Relaxed point defects in Ti7N9Nb2 (R-3m)

Each is one defect in a periodic cell, named by the atoms that it adds and removes. Nearby atoms may have rearranged, and its site needn't be the most stable one. Unless it was free, the lattice is the bulk crystal's, which may come from another functional.

One N vacancy (N80Nb18Ti63), relaxed in r2SCAN:
161
Lattice="4.4869 7.7715 0 4.4869 -7.7715 0 -1.4956 -16.4065 -22.6401" pbc="T T T"
Ti 4.482 -21.59 -22.637
Ti 1.491 -16.41 -22.637
Ti 2.992 -8.635 -22.618
N 2.992 -20.72 -21.39
N 1.499 -18.135 -21.39
N 4.484 -18.135 -21.389
N 0.001 -15.543 -21.389
N 2.992 -15.535 -21.39
N 5.982 -15.542 -21.389
N 1.503 -12.956 -21.39
N 4.481 -12.956 -21.39
N 2.992 -10.363 -21.389
Ti 4.501 -19.869 -20.213
Ti 2.991 -17.254 -20.213
Ti 5.966 -17.28 -20.227
Ti 1.473 -14.693 -20.222
Ti 4.51 -14.692 -20.221
Ti 7.479 -14.661 -20.223
Ti 2.992 -12.062 -20.221
Ti 5.971 -12.096 -20.214
Ti 4.504 -9.507 -20.223
N 2.991 -18.997 -18.956
N 1.505 -16.407 -18.953
N 4.477 -16.407 -18.953
N 0.004 -13.808 -18.953
N 2.99 -13.817 -18.967
N 5.977 -13.808 -18.954
N 1.491 -11.234 -18.953
N 4.491 -11.234 -18.954
Nb 4.493 -18.13 -17.597
Nb 2.991 -15.541 -17.594
Nb 5.951 -15.526 -17.616
Nb 1.497 -12.953 -17.594
Nb 4.485 -12.954 -17.595
Nb 7.477 -12.961 -17.597
Nb 2.99 -10.398 -17.616
Nb 5.975 -10.359 -17.597
Nb 4.519 -7.753 -17.615
N 2.991 -8.635 -16.294
N 4.478 -16.421 -16.227
N 2.991 -13.816 -16.236
N 5.99 -13.802 -16.227
N 1.479 -11.226 -16.227
N 4.503 -11.226 -16.227
N 7.477 -11.226 -16.244
N 5.99 -8.65 -16.226
N 4.478 -6.03 -16.226
Ti 2.99 -17.271 -14.951
Ti 1.486 -14.685 -14.959
Ti 4.492 -14.683 -14.959
Ti -0.001 -12.089 -14.951
Ti 2.991 -12.082 -14.959
Ti 5.981 -12.09 -14.95
Ti 1.496 -9.498 -14.97
Ti 4.482 -9.497 -14.968
Ti 2.99 -6.913 -14.968
N 2.991 -15.539 -13.78
N 1.499 -12.955 -13.78
N 4.482 -12.955 -13.78
N 0.002 -10.361 -13.783
N 2.991 -10.359 -13.788
N 5.979 -10.36 -13.783
N 1.498 -7.773 -13.788
N 4.484 -7.773 -13.788
N 2.991 -5.185 -13.783
Ti 2.992 -13.815 -12.558
Ti 1.495 -11.223 -12.566
Ti 4.488 -11.225 -12.565
Ti 0.002 -8.637 -12.566
Ti 2.993 -8.634 -12.569
Ti 5.981 -8.635 -12.566
Ti 1.497 -6.044 -12.565
Ti 4.487 -6.046 -12.566
Ti 2.992 -3.453 -12.558
N 4.486 -14.679 -11.325
N 2.991 -12.09 -11.325
N 5.983 -12.089 -11.323
N 1.497 -9.498 -11.325
N 4.486 -9.498 -11.325
N 7.478 -9.499 -11.324
N 2.991 -6.909 -11.325
N 5.984 -6.907 -11.325
N 4.487 -4.317 -11.324
Ti 4.489 -12.951 -10.083
Ti 2.99 -10.366 -10.085
Ti 5.98 -10.36 -10.085
Ti 1.491 -7.77 -10.085
Ti 4.489 -7.77 -10.084
Ti 7.478 -7.775 -10.083
Ti 2.991 -5.184 -10.085
Ti 5.979 -5.18 -10.083
Ti 4.488 -2.59 -10.084
N 4.488 -11.225 -8.865
N 2.992 -8.635 -8.865
N 5.983 -8.636 -8.865
N 1.497 -6.044 -8.865
N 4.487 -6.044 -8.865
N 7.479 -6.044 -8.864
N 2.992 -3.454 -8.864
N 5.983 -3.453 -8.866
N 4.488 -0.864 -8.866
Ti 4.491 -9.499 -7.696
Ti 2.993 -6.904 -7.696
Ti 5.983 -6.908 -7.695
Ti 1.494 -4.318 -7.695
Ti 4.491 -4.318 -7.694
Ti 7.479 -4.315 -7.695
Ti 2.993 -1.723 -7.694
Ti 5.982 -1.727 -7.695
Ti 4.49 0.863 -7.695
N 2.992 -10.362 -6.407
N 1.496 -7.77 -6.407
N 4.487 -7.771 -6.406
N 0.001 -5.18 -6.406
N 2.991 -5.18 -6.407
N 5.984 -5.181 -6.406
N 1.496 -2.591 -6.407
N 4.487 -2.59 -6.407
N 2.992 0.002 -6.406
Nb 2.991 -8.635 -5.044
Nb 1.496 -6.044 -5.043
Nb 4.487 -6.044 -5.043
Nb 0.001 -3.453 -5.043
Nb 2.991 -3.454 -5.045
Nb 5.983 -3.453 -5.045
Nb 1.496 -0.863 -5.043
Nb 4.487 -0.864 -5.045
Nb 2.992 1.727 -5.043
N 4.488 -7.771 -3.677
N 2.991 -5.181 -3.68
N 5.984 -5.182 -3.68
N 1.496 -2.59 -3.68
N 4.488 -2.59 -3.682
N 7.48 -2.59 -3.68
N 2.991 0.001 -3.68
N 5.984 0.001 -3.68
N 4.487 2.591 -3.676
Ti 2.985 -6.906 -2.393
Ti 1.499 -4.316 -2.402
Ti 4.487 -4.312 -2.398
Ti -0.001 -1.734 -2.393
Ti 2.996 -1.73 -2.398
Ti 5.978 -1.73 -2.398
Ti 1.5 0.866 -2.393
Ti 4.488 0.858 -2.402
Ti 2.987 3.458 -2.402
N 4.487 -6.05 -1.237
N 2.99 -3.455 -1.231
N 5.983 -3.456 -1.231
N 1.491 -0.861 -1.237
N 4.486 -0.862 -1.231
N 7.482 -0.861 -1.236
N 2.99 1.726 -1.232
N 5.983 1.726 -1.233
N 4.486 4.318 -1.233
Ti 2.994 -5.183 0.002
Ti 1.495 -2.587 0.002
Ti 4.488 -2.59 -0.012
Ti 7.479 -2.587 0.002
Ti 5.986 -0.001 0.002
Ti 4.487 2.591 -0.014
